Relaxed structures: amorphous SiO2/HfO2 with an oxide layer of 75% Ba and 25% Ac

Each slab has the added oxide between SiO2 below and HfO2 above. Learned potentials melted, quenched and relaxed it. DFT then relaxed only its middle, for up to 12 steps.

A slab (Ac2Ba6Hf24O105Si24), relaxed in r2SCAN:
161
Lattice="10.5 0 0 0 10.5 0 0 0 30" pbc="T T F"
O 6.726 3.791 5.227
O 4.233 2.712 5.297
O 1.91 1.123 5.686
O 9.252 4.657 5.723
Si 5.255 3.833 5.912
O 4.84 5.424 5.891
O 0.233 6.815 6.04
O 0.331 9.541 6.062
Si 3.357 1.663 6.213
Si 7.985 3.82 6.255
O 4.16 0.255 6.441
O 8.543 8.26 6.516
O 8.288 2.269 6.573
Si 10.364 5.351 6.678
Si 10.164 8.204 6.675
Si 1.011 0.326 6.788
O 1.026 4.237 6.821
O 6.202 9.382 6.915
O 4.175 7.852 7.047
Si 4.406 6.244 7.256
Si 4.647 9.438 7.294
O 10.489 1.35 7.493
O 2.946 2.609 7.494
O 5.408 3.419 7.509
O 7.623 4.59 7.645
O 3.037 5.492 7.647
Si 7.622 9.087 7.568
Si 8.918 1.454 7.812
Si 2.288 4.052 7.822
O 8.337 10.475 7.905
O 1.908 10.267 8.012
O 9.9 5.67 8.211
O 10.433 8.205 8.289
Si 6.268 4.406 8.498
O 5.475 5.844 8.465
O 4.267 9.809 8.835
O 7.386 8.302 8.954
O 8.599 2.178 9.209
Si 10.288 6.881 9.216
O 1.927 3.897 9.381
Si 2.745 10.037 9.394
O 1.121 6.36 9.942
O 6.595 3.785 9.957
O 2.288 8.786 10.296
O 2.683 0.86 10.377
Si 7.698 2.613 10.444
O 9.146 7.185 10.38
Si 7.8 8.114 10.503
Si 1.66 4.98 10.597
O 6.7 1.37 10.774
O 8.088 9.579 11.219
O 6.514 7.495 11.296
O 3.007 5.053 11.417
Ac 4.361 3.149 11.461
O 0.433 4.305 11.451
O 8.699 3.034 11.597
O 0.398 1.522 11.667
Si 6.99 0.133 11.83
Si 1.932 0.945 11.876
Si 2.343 8.452 11.941
O 5.598 9.849 11.988
Si 10.252 2.967 12.137
O 3.903 7.982 12.236
Si 5.483 8.252 12.367
O 1.307 7.436 12.542
O 1.987 9.973 12.533
O 2.729 2.029 12.73
O 6.104 3.252 12.952
O 7.398 0.871 13.199
O 10.315 3.181 13.701
O 6.069 7.96 13.84
Ac 0.155 5.745 13.896
Si 6.521 2.125 14.03
O 8.227 6.298 14.286
O 5.201 1.463 14.667
Ba 9.693 0.669 14.818
Si 7.425 7.604 14.784
O 8.343 8.928 14.922
O 7.562 2.453 15.209
O 2.059 4.973 15.162
Ba 2.941 2.35 15.465
O 1.429 0.137 15.902
O 6.832 7.321 16.294
Ba 6.497 10.477 16.331
Ba 7.665 4.693 16.442
O 10.3 5.716 16.391
O 2.21 7.613 16.947
Hf 1.723 5.621 16.955
O 8.877 0.231 17.326
Hf 2.175 9.613 17.304
O 3.843 0.266 17.387
O 3.206 4.21 17.554
Ba 9.32 7.919 17.56
Ba 4.872 7.483 18.025
O 0.739 9.871 18.71
O 8.212 2.709 18.825
O 5.957 5.281 18.751
O 0.765 5.32 18.882
O 6.043 9.68 18.889
Hf 9.477 0.663 19.087
O 5.264 2.3 19.088
O 0.294 2.36 19.068
Hf 4.3 4.195 19.202
O 8.518 5.835 19.164
Hf 4.46 0.391 19.346
O 3.215 9.119 19.372
Hf 9.561 4.126 19.504
O 3.461 6.096 19.656
O 8.819 9.158 19.706
O 2.847 0.836 20.474
Hf 6.916 2.437 20.481
O 2.841 3.789 20.532
Hf 6.973 5.684 20.483
Hf 1.622 9.452 20.532
O 8.118 0.847 20.624
Hf 1.784 5.726 20.55
Hf 7.125 9.47 20.587
Hf 1.529 2.303 20.654
O 0.925 7.585 20.944
O 6.264 7.567 20.868
O 8.182 4.039 20.986
O 5.624 4.133 21.048
O 0.363 0.544 21.078
O 5.656 0.569 21.077
O 0.366 4.107 21.116
O 1.65 2.345 22.719
O 6.9 2.347 22.718
O 1.648 5.835 22.72
O 6.899 5.838 22.72
O 1.646 9.336 22.716
O 6.896 9.341 22.715
O 4.373 2.338 22.919
O 9.621 2.339 22.913
O 4.37 5.835 22.92
O 9.62 5.838 22.916
O 4.368 9.334 22.913
O 9.619 9.339 22.907
Hf 0.234 0.589 23.199
Hf 5.482 0.585 23.201
Hf 0.237 4.088 23.203
Hf 5.487 4.087 23.207
Hf 0.233 7.588 23.2
Hf 5.482 7.585 23.203
Hf 2.898 2.335 24.306
Hf 8.148 2.337 24.303
Hf 2.897 5.833 24.308
Hf 8.148 5.838 24.305
Hf 2.896 9.332 24.304
Hf 8.147 9.337 24.299
O 1.6 0.589 24.673
O 4.04 0.58 24.726
O 6.851 0.591 24.672
O 9.293 0.585 24.724
O 1.603 4.088 24.681
O 4.046 4.083 24.732
O 6.854 4.091 24.682
O 9.296 4.086 24.726
O 1.6 7.585 24.675
O 4.041 7.585 24.73
O 6.852 7.592 24.674
O 9.293 7.591 24.725

A slab (Ac2Ba6Hf24O105Si24), relaxed in r2SCAN:
161
Lattice="10.5 0 0 0 10.5 0 0 0 30" pbc="T T F"
O 2.177 1.953 5.094
O 4.917 3.121 5.356
O 10.025 1.533 5.512
O 7.594 2.522 5.609
O 1.139 9.95 5.614
O 7.888 10.375 5.741
Si 1.027 1.058 5.872
Si 3.613 2.255 5.867
O 4.228 0.771 6.041
O 7.317 7.693 6.138
Si 8.544 1.323 6.157
Si 6.32 3.353 6.193
O 6.665 4.953 6.201
O 0.892 7.412 6.353
O 9.104 5.886 6.474
O 3.289 8.769 6.492
O 0.946 4.78 6.695
Si 1.653 8.799 6.661
Si 7.343 9.203 6.741
Si 7.544 6.204 6.781
Si 0.102 6.146 7.003
Si 4.272 9.977 7.011
O 5.803 9.532 7.133
O 3.107 3.1 7.167
O 1.308 1.248 7.478
O 6.145 2.661 7.672
Si 2.081 4.221 7.702
O 8.712 1.345 7.801
O 8.376 9.32 8.021
O 3.034 5.487 8.058
O 1.35 9.315 8.203
O 3.615 0.023 8.396
O 7.179 6.339 8.36
Si 2.012 0.276 8.589
O 10.498 6.438 8.582
Si 8.544 0.18 8.925
O 1.056 3.949 9.03
Si 6.177 2.121 9.189
O 7.06 0.764 9.465
Si 0.136 5.151 9.655
O 8.999 4.851 9.834
Si 7.912 6.098 9.823
Ba 4 6.823 9.797
O 4.761 1.737 9.87
O 1.692 0.84 10.049
O 6.629 3.382 10.075
O 9.426 10.308 10.172
O 8.492 7.434 10.431
O 6.651 5.748 10.838
O 0.674 5.707 11.05
O 4.873 9.743 11.062
Si 4.734 0.822 11.212
Si 6.199 4.27 11.346
Ac 0.105 8.129 11.411
Si 1.975 0.551 11.627
Ba 7.295 9.408 11.577
O 4.622 4.395 11.74
O 2.005 9.479 11.881
O 3.402 1.207 12.034
O 5.921 1.303 12.246
O 3.687 6.795 12.401
O 7.07 3.665 12.581
O 1.023 1.306 12.705
Si 4.221 5.428 13.02
O 8.285 1.55 13.133
Ba 9.771 4.601 13.189
O 9.5 9.702 13.25
Si 6.797 2.203 13.277
O 9.877 7.101 13.523
O 5.727 5.571 13.658
O 6.968 7.963 13.727
Ba 3.993 9.135 13.713
Si 9.121 0.549 14.083
O 3.251 4.798 14.133
Si 1.308 1.313 14.339
Si 6.362 6.716 14.586
Hf 8.838 8.245 14.738
O 10.254 1.451 14.814
O 6.256 2.258 14.756
O 2.14 2.596 14.778
O 2.034 0.053 15.022
O 0.78 4.858 15.107
Si 2.212 4.146 15.238
O 8.254 10.372 15.243
O 7.71 6.188 15.416
O 5.154 7.266 15.484
O 5.574 10.13 15.567
O 10.205 8.716 16.097
Ba 1.723 7.103 16.277
Hf 5.916 1.364 16.566
O 2.696 4.363 16.758
O 7.657 8.433 16.783
O 3.461 8.95 16.77
Hf 5.502 8.722 16.947
Hf 2.503 0.119 17.142
O 3.898 1.501 17.132
Hf 9.118 10.077 17.214
O 7.836 1.249 17.495
O 6.037 3.171 17.54
Hf 7.792 6.288 17.518
O 0.451 0.573 17.55
O 8.344 4.426 18.063
O 5.974 6.86 18.127
O 5.736 10.26 18.26
O 9.385 6.965 18.383
Ac 3.988 3.565 18.675
Ba 0.39 4.487 18.7
O 2.162 6.872 18.658
Hf 7.623 2.735 18.866
O 2.24 9.873 19.043
O 9.325 9.685 19.137
Hf 0.527 0.301 19.654
O 9.399 2.086 19.737
O 2.06 2.156 19.713
O 5.886 1.999 19.812
Hf 5.803 7.163 20.151
Hf 9.356 7.767 20.236
Hf 2.379 7.963 20.167
O 4.411 8.698 20.227
O 7.122 8.752 20.314
Hf 5.794 10.303 20.278
O 4.189 5.893 20.401
O 7.575 6.124 20.421
O 0.328 6.197 20.522
O 0.576 8.869 20.632
O 7.561 3.495 21.187
O 4.019 3.443 21.341
O 0.515 3.595 21.352
O 4.301 0.815 21.506
O 7.318 0.853 21.537
O 0.5 1.049 21.588
Hf 2.222 2.553 21.726
Hf 5.79 2.539 21.841
Hf 9.319 2.569 21.78
O 2.267 6.979 22.179
O 5.769 6.978 22.173
O 9.281 6.974 22.178
Hf 0.538 5.441 22.377
Hf 4.038 5.444 22.376
Hf 7.543 5.442 22.375
O 5.777 9.55 22.844
O 2.287 4.455 22.874
O 5.788 4.458 22.873
O 9.287 4.451 22.883
O 2.272 9.549 22.855
O 9.272 9.545 22.858
Hf 0.517 0.147 23.403
Hf 4.019 0.15 23.392
Hf 7.52 0.149 23.404
O 2.277 1.485 23.558
O 5.776 1.485 23.56
O 9.278 1.481 23.576
Hf 2.274 7.881 23.984
Hf 5.775 7.886 23.979
Hf 9.278 7.878 23.986
O 0.528 6.627 24.122
O 4.028 6.63 24.116
O 7.528 6.633 24.113
O 0.524 9.067 24.704
O 4.03 9.072 24.696
O 7.517 9.07 24.704

A slab (Ac2Ba6Hf24O105Si24), relaxed in r2SCAN:
161
Lattice="10.5 0 0 0 10.5 0 0 0 30" pbc="T T F"
O 7.251 0.693 5.41
O 0.292 7.362 5.441
O 4.544 0.043 5.493
O 9.718 9.804 5.526
O 3.735 7.748 5.635
O 1.915 9.595 5.565
O 5.562 2.706 5.883
O 0.119 4.393 5.858
Si 5.759 1.071 6.047
Si 0.486 8.895 6.01
Si 3.477 9.357 6.016
Si 8.717 0.44 6.141
O 9.642 1.796 6.14
O 4.323 5.068 6.14
Si 0.344 5.976 6.337
Si 3.5 6.407 6.597
Si 5.507 4.121 6.755
O 1.92 6.02 6.814
Si 10.071 3.192 6.852
O 6.832 5.11 6.887
O 9.479 6.137 7.266
O 5.866 0.78 7.643
O 8.721 3.647 7.617
O 0.529 8.757 7.644
O 3.595 9.379 7.644
O 8.28 10.356 7.613
Si 8.234 5.179 7.754
O 4.152 6.838 8.024
O 6.113 8.684 8.029
O 0.654 3.058 8.069
O 5.189 3.599 8.263
Si 6.819 10.139 8.296
Si 4.563 8.34 8.448
O 0.574 0.648 8.64
Si 0.458 9.596 9.016
Si 1.205 2.02 9.1
O 2.815 1.907 9.243
O 8.1 5.47 9.331
O 9.577 9.196 9.742
Si 5.003 4.154 9.78
O 7.154 10.241 9.87
O 4.539 8.694 10.047
O 1.62 8.987 10.005
O 5.684 5.577 10.117
O 3.407 4.275 10.165
O 7.489 7.702 10.375
Si 7.177 6.106 10.542
Si 8.17 9.153 10.534
O 1.047 2.81 10.575
Si 2.697 2.887 10.579
O 5.565 2.895 10.662
Si 1.942 8.586 11.572
Si 4.724 9.319 11.575
O 5.28 0.396 11.651
Si 4.932 1.946 11.809
O 3.311 2.157 11.854
O 2.369 7.004 11.858
O 7.615 5.659 11.992
Ba 10.165 5.869 12.017
O 8.489 9.608 12.042
O 3.168 9.5 12.083
O 0.547 8.842 12.326
O 5.658 8.514 12.562
O 3.929 4.895 12.883
O 5.4 2.512 13.241
Si 2.803 6.065 13.213
Si 9.647 9.11 13.154
O 9.191 7.639 13.645
O 1.434 5.402 13.705
Si 4.71 3.895 13.963
Ba 7.175 0.512 14.209
O 9.683 10.268 14.232
O 3.534 7.001 14.323
Ac 6.663 6.995 14.285
O 6.004 4.657 14.513
O 3.739 3.296 15.089
O 2.062 9.083 15.293
O 7.443 8.953 15.616
Si 3.116 7.917 15.672
Ac 3.403 0.72 15.786
O 4.452 8.81 15.95
Ba 1.261 4.524 16.253
Ba 10.265 8.479 16.265
O 5.731 0.603 16.369
O 2.483 6.882 16.763
O 9.527 6.16 16.889
O 5.96 6.878 16.893
Ba 5.753 4.135 16.973
Hf 6.203 9.018 17.076
O 1.785 1.868 17.165
Ba 9.313 1.265 18.115
O 7.216 2.611 18.521
O 4.041 0.018 18.635
O 7.593 7.869 18.573
O 7.11 10.303 18.552
O 4.166 2.556 18.651
O 0.803 5.15 18.691
O 4.118 5.291 18.721
O 0.565 7.707 18.707
O 0.834 10.402 18.717
O 7.494 5.263 18.815
Hf 9.285 6.477 18.821
O 4.165 7.855 18.758
Hf 2.404 1.246 19.004
Hf 2.391 6.694 18.983
Hf 5.761 1.343 19.118
Hf 5.848 6.643 19.086
O 9.482 2.919 19.933
O 2.154 2.837 20.208
Hf 7.615 3.848 20.228
Hf 4.072 3.967 20.268
Hf 0.549 4.083 20.345
Hf 0.515 9.161 20.264
Hf 4.077 9.205 20.306
Hf 7.665 9.194 20.282
O 9.299 7.998 20.398
O 2.331 8.081 20.472
O 5.898 8.084 20.524
O 5.817 2.802 20.592
O 9.279 0.022 20.654
O 5.767 0.12 20.748
O 5.767 5.327 20.721
O 9.346 5.334 20.688
O 2.396 5.382 20.721
O 2.421 0.103 20.764
O 0.582 4.19 22.394
O 4.082 4.188 22.392
O 7.579 4.19 22.395
O 0.583 9.441 22.391
O 4.08 9.437 22.393
O 7.579 9.44 22.39
O 0.582 1.467 22.587
O 4.081 1.464 22.587
O 7.58 1.466 22.586
O 0.58 6.715 22.585
O 4.081 6.712 22.587
O 7.58 6.715 22.586
Hf 2.33 0.35 22.878
Hf 5.83 0.349 22.877
Hf 9.331 0.352 22.874
Hf 2.329 5.599 22.875
Hf 5.83 5.599 22.878
Hf 9.33 5.601 22.878
Hf 0.582 2.935 23.978
Hf 4.082 2.934 23.976
Hf 7.581 2.935 23.977
Hf 0.582 8.185 23.974
Hf 4.081 8.183 23.976
Hf 7.581 8.185 23.974
O 2.332 4.226 24.349
O 5.828 4.226 24.35
O 2.33 9.476 24.35
O 5.831 9.476 24.349
O 9.33 9.478 24.343
O 2.331 1.785 24.404
O 5.831 1.785 24.403
O 9.331 1.787 24.402
O 9.331 4.229 24.351
O 2.33 7.035 24.4
O 5.831 7.035 24.403
O 9.331 7.038 24.402

A slab (Ac2Ba6Hf24O105Si24), relaxed in r2SCAN:
161
Lattice="10.5 0 0 0 10.5 0 0 0 30" pbc="T T F"
O 6.674 5.241 5.358
O 9.338 4.465 5.499
O 5.724 2.921 5.602
O 8.583 6.984 5.588
O 5.652 0.36 5.732
O 3.814 4.537 5.813
O 0.122 8.522 5.83
O 7.84 9.416 5.826
O 0.932 2.723 5.875
Si 8.158 5.497 5.988
O 5.369 8.294 5.978
O 1.144 0.239 6.073
Si 5.435 4.437 6.057
O 3.397 1.702 6.165
O 3.029 6.829 6.194
Si 9.041 8.372 6.244
Si 5.002 1.686 6.348
Si 6.322 9.556 6.392
Si 0.051 3.935 6.453
Si 1.845 1.586 6.575
O 1.177 5.092 6.675
O 2.973 9.179 6.719
Si 1.333 9.261 6.676
Si 2.759 5.348 6.776
Si 4.019 7.942 6.81
O 5.596 4.886 7.619
O 8.157 5.403 7.615
O 9.838 3.473 7.847
O 5.412 1.902 7.893
O 8.956 8.503 7.866
O 6.14 9.698 8.01
O 1.737 1.59 8.195
O 4.577 7.365 8.247
O 0.969 8.95 8.233
O 3.217 5.222 8.359
Si 8.679 4.283 8.666
Si 4.744 5.787 8.672
O 9.903 0.354 8.928
Si 9.995 9.21 8.878
O 7.448 3.324 9.124
Si 6.236 2.268 9.219
Si 0.658 1.357 9.444
Si 6.252 9.947 9.614
O 6.945 0.935 9.798
O 9.397 4.919 9.935
O 0.23 2.694 10.204
O 5.06 2.744 10.212
O 5.172 5.7 10.213
O 4.822 9.897 10.245
O 9.905 8.434 10.284
O 7.358 9.015 10.352
O 1.307 0.406 10.608
Ba 2.953 8.6 10.647
Si 10.202 4.04 11.104
Si 8.557 8.447 11.283
Si 4.386 2.455 11.648
O 8.21 6.923 11.68
O 2.909 1.904 11.822
O 0.814 4.927 11.818
Si 5.163 5.408 11.829
O 9.138 3.463 12.147
Si 1.737 0.78 12.199
O 4.323 4.048 12.177
Ba 8.286 1.19 12.312
O 5.383 1.479 12.486
O 4.498 6.761 12.502
O 6.584 5.161 12.551
O 9.021 9.24 12.568
O 2.204 9.839 12.739
Ba 0.44 7.218 13.003
Si 7.684 6.283 13.106
O 0.723 1.418 13.258
O 4.867 9.247 13.391
Si 5.267 0.341 13.775
O 6.714 7.407 13.844
Si 5.113 7.698 13.787
O 8.926 5.9 13.993
O 6.775 0.351 14.262
Ba 10.432 3.719 14.411
O 4.091 0.947 14.655
Ba 4.417 3.712 14.868
O 4.429 7.123 15.142
O 1.365 8.073 15.142
O 2.154 5.08 15.489
Ac 2.016 10.444 15.47
O 6.651 5.224 15.881
O 8.564 2.434 16.058
Ba 8.152 9.884 16.055
Hf 2.503 6.996 16.288
O 10.484 0.52 16.575
O 5.831 2.379 16.714
O 3.095 2.651 16.721
O 5.885 8.72 16.836
Hf 7.285 3.649 16.916
Hf 5.861 6.649 17.03
O 0.326 3.546 17.137
O 3.014 8.718 17.226
O 4.049 5.697 17.35
Hf 2.075 4.254 17.367
Hf 9.828 1.959 17.759
O 1.491 6.216 17.912
Hf 4.519 2.395 18.216
O 7.434 7.006 18.323
Hf 4.626 9.218 18.25
O 4.05 0.554 18.473
O 5.977 4.383 18.516
O 8.462 3.559 18.561
O 8.465 0.496 18.776
O 4.975 7.311 19.014
O 3.236 3.747 19.08
O 0.429 1.532 19.377
Hf 4.285 5.448 19.539
O 5.907 2.186 19.83
O 5.956 9.408 19.89
O 0.734 9.044 20.016
Hf 7.31 4.014 20.145
Hf 6.866 7.419 20.144
Hf 7.026 0.593 20.233
Ac 0.517 6.726 20.151
Hf 10.091 0.036 20.253
O 5.953 5.642 20.679
O 8.428 5.809 20.653
O 2.805 5.935 20.71
O 8.247 2.204 20.817
O 8.363 9.293 20.758
O 4.564 0.493 22.339
O 9.815 0.502 22.343
O 4.558 3.997 22.334
O 9.809 4.011 22.34
O 4.565 7.492 22.342
O 9.817 7.516 22.351
O 2.034 0.5 22.535
O 7.284 0.501 22.539
O 2.029 4 22.527
O 7.281 4.006 22.534
O 2.035 7.503 22.538
O 7.287 7.505 22.546
Hf 3.145 2.251 22.816
Hf 8.394 2.255 22.82
Hf 3.149 5.749 22.817
Hf 8.399 5.755 22.83
Hf 3.15 9.25 22.822
Hf 8.403 9.255 22.834
Hf 0.561 0.504 23.928
Hf 5.81 0.498 23.927
Hf 0.561 4.003 23.923
Hf 5.807 3.999 23.922
Hf 0.567 7.505 23.933
Hf 5.812 7.497 23.93
O 4.51 2.25 24.293
O 1.704 2.254 24.346
O 6.952 2.251 24.345
O 9.761 2.262 24.294
O 1.711 5.749 24.345
O 4.514 5.742 24.295
O 9.768 5.759 24.303
O 4.515 9.246 24.3
O 9.766 9.263 24.314
O 6.957 5.748 24.355
O 1.71 9.255 24.351
O 6.956 9.251 24.356

A slab (Ac2Ba6Hf24O105Si24), relaxed in r2SCAN:
161
Lattice="10.5 0 0 0 10.5 0 0 0 30" pbc="T T F"
O 9.456 5.36 5.394
O 6.75 5.894 5.416
O 4.896 7.964 5.39
O 4.37 0.25 5.691
O 0.571 7.324 5.69
O 1.628 4.806 5.777
O 4.18 5.397 5.848
O 2.514 9.02 5.792
Si 5.356 6.507 6.009
O 3.513 2.834 6.135
Si 0.357 5.767 6.129
Si 4.083 9.208 6.114
O 0.042 10.028 6.144
O 6.089 2.103 6.157
Si 8.049 5.33 6.221
Si 3.06 4.377 6.449
Si 1.043 8.726 6.351
Si 4.574 1.642 6.508
O 7.927 3.803 6.729
O 8.487 1.21 6.926
Si 7.349 2.369 7.138
Si 9.803 0.37 7.348
O 8.207 6.273 7.541
O 5.62 6.753 7.592
O 4.476 9.098 7.695
O 0.142 5.611 7.75
O 1.114 8.47 7.943
O 4.504 1.344 8.113
O 0.369 1.413 8.053
O 2.906 4.525 8.072
Si 4.758 7.742 8.529
O 9.441 9.755 8.477
O 6.78 2.412 8.674
Si 9.351 6.058 8.655
O 3.315 7.041 8.695
Si 0.017 8.71 9.101
Si 5.482 1.658 9.344
Si 3.059 5.587 9.272
O 1.172 3.36 9.531
O 9.634 7.407 9.47
Si 0.457 1.933 9.582
O 8.966 4.894 9.709
O 5.421 8.148 9.935
O 5.864 0.261 10.084
O 9.479 2.262 10.243
O 4.31 5.103 10.209
O 1.778 5.689 10.268
O 0.8 9.102 10.448
O 4.849 2.558 10.526
O 3.419 9.79 10.544
O 1.355 1.038 10.567
Si 5.009 9.506 10.807
Si 9.111 3.782 10.905
Si 1.384 4.243 10.868
Si 1.914 10.098 11.149
Si 4.239 3.866 11.264
O 2.663 3.633 11.667
O 0.028 4.163 11.721
O 7.906 3.648 11.885
Ba 7.527 1.048 12.217
O 5.544 9.311 12.279
O 5.032 4.253 12.591
O 1.961 10.11 12.723
Ba 6.759 6.696 12.9
O 5.979 2.226 13.937
Ba 1.197 2.183 14.036
Si 4.982 3.518 14.096
O 4.881 7.095 14.398
O 8.991 7.326 14.366
O 3.555 2.949 14.464
O 7.76 0.632 14.649
Ac 3.463 9.03 14.562
O 1.345 7.102 14.906
O 0.377 4.333 15.004
O 5.768 4.567 15.046
Si 6.352 1.206 15.205
Si 10.334 7.605 15.221
O 5.266 0.024 15.364
O 10.367 9.236 15.513
O 2.136 0.104 15.866
Ba 8.392 4.666 16.026
Hf 4.845 6.128 16.122
Hf 1.295 5.388 16.317
Ba 7.767 9.191 16.262
O 10.38 1.183 16.438
O 3.204 4.951 16.418
Si 0.699 10.268 16.515
O 6.467 2.041 16.604
O 6.712 6.812 16.715
O 10.104 6.855 16.709
O 3.766 7.687 16.887
Ba 3.528 2.061 17.083
O 0.536 3.909 17.627
O 0.713 9.576 17.983
Hf 10.104 2.167 18.223
O 8.315 3.219 18.159
O 5.087 5.736 18.409
O 5.193 0.631 18.494
O 8.512 0.625 18.498
O 1.59 6.435 18.461
O 8.565 5.789 18.555
Hf 6.861 1.773 18.672
Hf 6.828 6.919 18.735
O 1.444 1.526 18.841
Hf 3.471 7.212 18.818
O 8.278 8.362 18.831
Hf 10.19 7.149 18.914
O 3.928 3.297 19.35
O 5.423 8.235 19.364
O 3 8.93 19.627
Ac 1.685 4.073 19.897
Hf 1.455 10.276 19.917
O 9.984 3.127 20.11
O 6.7 3.274 20.079
Hf 8.525 4.411 20.059
Hf 5.086 4.572 20.139
Hf 8.72 9.888 20.144
Hf 4.818 10.042 20.076
O 10.43 8.655 20.213
O 6.812 0.394 20.501
O 3.468 5.921 20.524
O 6.815 5.891 20.54
O 10.151 5.866 20.505
O 10.198 0.637 20.61
O 3.23 0.678 20.65
O 1.513 4.708 22.227
O 5.02 4.709 22.229
O 8.514 4.705 22.23
O 1.513 9.958 22.226
O 5.023 9.958 22.228
O 8.514 9.956 22.231
O 1.512 1.981 22.419
O 5.015 1.983 22.421
O 8.512 1.981 22.427
O 1.515 7.232 22.418
O 5.017 7.233 22.422
O 8.515 7.231 22.424
Hf 3.265 0.869 22.71
Hf 6.764 0.865 22.715
Hf 10.262 0.866 22.713
Hf 3.265 6.119 22.71
Hf 6.766 6.116 22.714
Hf 10.264 6.117 22.712
Hf 1.514 3.453 23.808
Hf 5.015 3.452 23.811
Hf 8.514 3.452 23.814
Hf 1.516 8.702 23.809
Hf 5.018 8.702 23.811
Hf 8.517 8.701 23.813
O 3.263 2.305 24.234
O 6.762 2.302 24.241
O 10.265 2.304 24.238
O 3.264 4.745 24.18
O 6.764 4.742 24.187
O 10.263 4.744 24.184
O 3.266 7.555 24.236
O 6.766 7.551 24.24
O 10.268 7.554 24.236
O 3.266 9.995 24.179
O 6.765 9.992 24.189
O 10.265 9.994 24.186

A slab (Ac2Ba6Hf24O105Si24), relaxed in r2SCAN:
161
Lattice="10.5 0 0 0 10.5 0 0 0 30" pbc="T T F"
O 3.771 7.743 5.388
O 9.585 5.311 5.491
O 9.465 2.635 5.614
O 9.933 0.17 5.666
O 1.26 6.575 5.665
O 5.697 9.625 5.668
O 1.648 9.165 5.766
O 7.476 1.032 6.029
O 9.752 8.157 6.044
Si 2.315 7.725 6.084
Si 10.224 6.617 6.229
O 6.062 6.858 6.159
Si 5.131 8.196 6.175
Si 9.016 1.282 6.382
O 4.958 1.707 6.365
Si 9.757 3.975 6.42
Si 0.182 9.459 6.382
Si 6.038 0.501 6.491
O 5.662 4.224 6.733
O 0.708 3.971 7.137
Si 4.71 3.021 7.303
O 3.136 3.356 7.331
Si 5.891 5.716 7.333
O 8.655 4.036 7.608
O 2.402 7.455 7.694
O 4.741 8.423 7.746
O 9.818 6.382 7.801
O 9.345 1.273 8.003
O 0.458 9.829 7.958
O 6.136 0.165 8.051
Si 1.774 3.389 8.202
O 4.539 5.926 8.225
O 7.151 5.95 8.322
Si 8.667 5.42 8.442
Si 3.788 7.325 8.501
O 1.317 1.88 8.633
Si 0.189 0.711 8.791
O 5.104 2.772 8.847
O 1.991 4.26 9.563
Si 6.577 10.376 9.551
O 7.807 9.354 9.672
O 8.979 4.882 9.921
O 3.53 7.968 9.98
Si 6.074 2.736 10.101
O 6.954 1.394 10.198
O 10.44 0.349 10.307
O 5.307 9.989 10.452
O 9.293 7.223 10.844
O 2.827 0.022 10.937
Si 7.964 8.256 10.922
O 6.642 7.445 11.017
Si 3.953 9.266 10.973
O 6.137 3.847 11.133
Si 1.678 4.1 11.168
Si 9.374 5.609 11.328
O 1.366 2.506 11.435
O 0.485 5.159 11.512
Ba 0.815 8.695 11.698
Si 2.206 1.15 12.027
O 8.437 9.28 12.126
Ba 9.28 1.705 12.201
O 2.943 4.418 12.155
O 3.976 8.66 12.427
Ba 5.384 6.102 12.549
O 8.53 5.198 12.572
O 3.526 1.87 12.706
O 1.208 0.402 13.012
Si 3.44 3.394 13.428
Si 8.549 8.898 13.775
O 4.88 3.835 13.946
O 10.021 8.332 14.019
O 7.271 8.017 14.143
Ba 5.504 10.049 14.167
O 8.351 10.463 14.309
O 9.323 2.386 14.677
O 2.431 3.349 14.673
Ba 7.921 5.507 15.118
Si 8.429 1.233 15.42
O 6.904 1.706 15.577
O 3.879 8.633 15.556
Ba 1.337 9.286 15.738
Ac 0.641 2.837 16.328
Ac 4.798 2.789 16.35
O 9.396 0.735 16.651
O 2.398 0.969 16.732
O 9.644 4.954 16.732
O 6.143 4.68 16.818
O 5.616 10.175 16.838
Si 4.737 8.772 16.908
O 5.752 7.561 17.224
O 3.742 9.144 18.191
O 3.738 3.997 18.294
Hf 5.935 5.849 18.369
O 0.71 9.609 18.367
O 0.92 4.233 18.505
O 7.877 6.546 18.549
O 0.871 6.827 18.535
O 7.841 9.512 18.531
O 4.385 1.408 18.608
O 0.637 1.634 18.597
O 7.703 1.623 18.59
Hf 9.72 5.603 18.572
Hf 6.174 0.254 18.742
Hf 2.435 0.372 18.667
Hf 9.471 0.279 18.801
O 4.076 6.575 18.784
Hf 2.456 5.451 19.099
O 6.061 4.081 19.686
O 9.297 4.066 19.847
Hf 4.232 2.917 20.013
Hf 7.78 8.075 20.027
Hf 0.7 2.943 20.106
Hf 7.649 2.904 20.127
Hf 4.152 8.162 20.087
Hf 0.751 8.273 20.057
O 5.843 9.347 20.095
O 2.48 9.402 20.283
O 9.532 9.366 20.308
O 2.47 1.628 20.394
O 9.474 1.588 20.531
O 6.035 6.872 20.473
O 9.537 6.852 20.488
O 5.987 1.611 20.558
O 2.496 4.12 20.561
O 2.412 6.869 20.609
O 0.724 2.749 22.184
O 4.229 2.748 22.178
O 7.728 2.749 22.181
O 0.729 8 22.194
O 4.231 8.001 22.194
O 7.732 8.003 22.195
O 0.728 0.222 22.381
O 4.229 0.221 22.381
O 7.729 0.221 22.388
O 0.73 5.474 22.382
O 4.23 5.474 22.377
O 7.729 5.476 22.383
Hf 2.478 1.338 22.664
Hf 5.978 1.337 22.666
Hf 9.478 1.339 22.67
Hf 2.48 6.591 22.675
Hf 5.979 6.592 22.674
Hf 9.48 6.592 22.676
Hf 0.728 4.002 23.768
Hf 4.229 4.001 23.762
Hf 7.727 4.001 23.766
Hf 0.728 9.256 23.777
Hf 4.228 9.255 23.777
Hf 7.729 9.254 23.781
O 2.48 2.709 24.133
O 5.977 2.707 24.135
O 9.475 2.709 24.141
O 2.478 7.962 24.148
O 5.98 7.959 24.15
O 2.48 5.15 24.196
O 5.976 5.148 24.195
O 9.478 5.149 24.196
O 9.481 7.961 24.151
O 2.478 10.405 24.198
O 5.975 10.402 24.202
O 9.479 10.404 24.202
